Relaxed structures: Zn0.4375Cd0.5625Se/Hg0.3125Cd0.0625Mg0.625S0.875Se0.125 on InP(001)

Each layer is strained to the substrate's lattice, and an alloy is one quasirandom cell.

Bulk Hg0.3125Cd0.0625Mg0.625S0.875Se0.125, strained in its (001) plane (1 Cd, 5 Hg, 10 Mg, 14 S and 2 Se atoms), relaxed in r2SCAN+rVV10:
32
Lattice="8.3226 0 0 0 8.3226 0 0 0 11.1924" pbc="T T T"
Hg 4.193 4.167 0.595
Mg 4.167 8.321 0.643
Hg 8.268 8.321 0.644
Cd 8.309 4.162 0.651
S 2.129 8.295 1.989
S 2.088 4.192 2.061
S 6.147 8.295 2.104
S 6.257 4.186 2.154
Mg 6.238 2.068 3.379
Hg 2.134 2.06 3.473
Mg 6.235 6.25 3.501
Hg 2.114 6.267 3.573
Se 8.255 2.011 4.93
S 8.25 6.321 4.917
Se 4.274 2.071 5.007
S 4.258 6.251 4.989
Mg 4.154 4.228 6.362
Hg 8.287 4.219 6.401
Mg 4.168 8.254 6.406
Mg 8.318 8.255 6.413
S 2.082 8.3 7.719
S 6.245 8.304 7.743
S 2.15 4.181 7.778
S 6.132 4.179 7.817
Mg 2.091 2.07 9.051
Mg 6.23 2.068 9.065
Mg 2.089 6.251 9.096
Mg 6.232 6.256 9.095
S 8.319 2.101 10.35
S 4.161 1.997 10.405
S 8.317 6.22 10.358
S 4.165 6.332 10.41

A superlattice of the two layers (16 Cd, 9 Hg, 13 Mg, 20 S, 28 Se and 10 Zn atoms), relaxed in r2SCAN:
96
Lattice="8.3226 0 0 0 8.3226 0 0 0 34.6161" pbc="T T T"
Zn 0.002 4.212 0.723
Zn 0.003 8.253 0.714
Cd 4.151 8.272 0.708
Cd 4.147 4.204 0.779
Se 6.35 8.289 2.135
Se 1.97 0.071 2.169
Se 1.945 4.078 2.225
Se 6.368 4.186 2.187
Zn 2.006 2.05 3.628
Cd 6.289 2.055 3.715
Cd 2.023 6.26 3.711
Cd 6.308 6.263 3.783
Se 4.013 2.073 5.049
Se 0.133 1.954 5.213
Se 4.146 6.237 5.252
Se 0.026 6.355 5.411
Cd 0.036 4.092 6.732
Zn 0.036 0.055 6.77
Cd 4.098 0.062 6.765
Cd 4.089 4.088 6.756
Se 6.35 0.13 8.16
Se 1.946 0.009 8.301
Se 6.242 4.045 8.266
Se 2.045 4.16 8.406
Zn 2.009 2.057 9.675
Zn 6.319 2.058 9.666
Zn 2.004 6.272 9.674
Cd 6.324 6.278 9.668
Se 4.161 2.038 10.865
Se 4.046 6.272 10.994
Se 0.004 2.079 11.12
Se 0.124 6.248 11.25
Zn 0.035 0.046 12.539
Zn 0.035 4.121 12.542
Cd 4.088 4.107 12.465
Cd 4.093 0.046 12.558
Se 6.343 0.019 13.904
Se 6.315 4.149 13.875
Se 1.978 4.033 14.049
Se 1.952 0.135 14.072
Cd 6.262 2.095 15.511
Cd 2.046 6.237 15.495
Cd 6.276 6.234 15.453
Zn 2.04 2.09 15.553
Se 4.058 2.014 16.964
Se 0.086 2.129 17.026
Se 4.18 6.327 17.024
Se 8.302 6.217 17.094
Hg 4.184 4.159 18.528
Mg 4.156 0.016 18.58
Hg 8.273 0.029 18.639
Cd 0.001 4.159 18.701
S 2.151 8.302 19.953
S 6.121 8.321 20.048
S 2.12 4.19 20.054
S 6.229 4.187 20.121
Mg 6.223 2.077 21.336
Mg 6.227 6.27 21.436
Hg 2.152 2.052 21.451
Hg 2.122 6.28 21.534
S 8.243 6.324 22.847
Se 8.251 1.997 22.866
S 4.274 6.253 22.928
Se 4.289 2.081 22.971
Mg 4.168 4.243 24.299
Hg 8.298 4.212 24.323
Mg 0.009 8.245 24.347
Mg 4.189 8.25 24.319
S 2.108 8.3 25.614
S 6.25 8.302 25.638
S 2.169 4.18 25.695
S 6.138 4.179 25.734
Mg 2.131 2.057 26.945
Mg 6.216 2.053 26.941
Mg 2.13 6.263 26.982
Mg 6.218 6.266 26.977
S 0.005 2.09 28.164
S 0.006 6.23 28.164
S 4.183 1.976 28.312
S 4.183 6.344 28.311
Cd 8.312 4.166 29.615
Hg 8.28 8.317 29.634
Hg 4.228 4.163 29.67
Mg 4.197 8.312 29.757
S 2.067 4.19 31.041
S 2.11 8.283 31.022
S 6.321 4.196 31.181
S 6.214 8.282 31.165
Mg 6.31 2.076 32.386
Hg 2.012 2.069 32.458
Hg 2.02 6.241 32.573
Mg 6.297 6.239 32.552
Se 4.25 2.097 33.844
S 4.234 6.217 33.864
Se 8.243 2.074 34.055
S 8.271 6.231 34.079
